Relaxed surfaces of Li2Ca6Zn (Fmmm)

Miller indices refer to the conventional cell with roughly a = 5.5 Å, b = 13.3 Å, c = 16.4 Å. A slab's termination, or an adsorbate's site, needn't be the most stable one. Unless it was free, the lattice is the bulk crystal's, which may come from another functional.

A (010) slab (12 Ca, 4 Li and 2 Zn atoms), relaxed in r2SCAN:
18
Lattice="5.4803 0 0 2.7401 8.2222 0 0 0 25.5817" pbc="T T F"
Ca 5.48 2.602 7.538
Ca 2.74 5.62 7.538
Ca 2.74 0 7.652
Zn 0 0 9.348
Li 2.74 2.842 9.428
Li 5.48 5.381 9.428
Ca 2.74 0 11.239
Ca 5.48 2.618 11.357
Ca 2.74 5.605 11.357
Ca 2.74 2.618 14.225
Ca 5.48 5.605 14.225
Ca 0 0 14.343
Zn 2.74 0 16.234
Li 5.48 2.842 16.154
Li 2.74 5.381 16.154
Ca 0 0 17.929
Ca 2.74 2.602 18.043
Ca 5.48 5.62 18.043

A (001) slab (12 Ca, 4 Li and 2 Zn atoms), relaxed in r2SCAN:
18
Lattice="5.4803 0 0 2.7401 6.695 0 0 0 28.8849" pbc="T T F"
Li 0 0 7.483
Ca 2.74 1.949 7.872
Ca 5.48 4.746 7.872
Zn 2.74 0 10.374
Ca 5.48 1.803 10.358
Ca 2.74 4.892 10.358
Ca 2.74 1.943 12.956
Ca 5.48 4.752 12.956
Li 0 0 13.185
Li 2.74 0 15.7
Ca 5.48 1.943 15.929
Ca 2.74 4.752 15.929
Zn 0 0 18.511
Ca 2.74 1.803 18.527
Ca 5.48 4.892 18.527
Ca 5.48 1.949 21.013
Ca 2.74 4.746 21.013
Li 2.74 0 21.402

A (133) slab (24 Ca, 8 Li and 4 Zn atoms), relaxed in r2SCAN:
36
Lattice="10.6018 0 0 -4.2279 9.7238 0 0 0 24.3364" pbc="T T F"
Ca 7.373 2.039 7.623
Ca -0.698 5.119 7.748
Li -2.171 8.156 7.684
Ca 1.162 8.592 7.736
Li 6.509 5.284 7.795
Ca 3.183 4.806 7.919
Ca 1.042 1.624 8.073
Ca 5.082 8.383 8.198
Zn 4.249 1.818 8.263
Ca 3.219 0.094 10.519
Ca 5.505 3.35 10.547
Ca 7.623 6.693 10.533
Li 2.162 3.277 10.689
Li 4.269 6.442 10.663
Zn 6.367 9.718 10.737
Ca -1.194 2.97 10.817
Ca 0.963 6.42 10.958
Ca 3.032 9.593 11.021
Ca 5.466 8.007 13.315
Ca 1.162 1.456 13.378
Ca 3.318 4.907 13.519
Li -0.037 4.599 13.648
Zn 2.132 7.883 13.599
Li 8.458 1.434 13.674
Ca 5.104 1.183 13.803
Ca 7.222 4.526 13.789
Ca -1.094 7.782 13.818
Zn -2.125 6.058 16.073
Ca 3.417 9.217 16.138
Ca 1.083 6.252 16.264
Ca -1.058 3.071 16.418
Li 6.217 2.592 16.541
Ca 2.823 2.758 16.589
Ca -3.266 9.008 16.6
Ca 5.354 5.837 16.713
Li 0.068 9.444 16.652
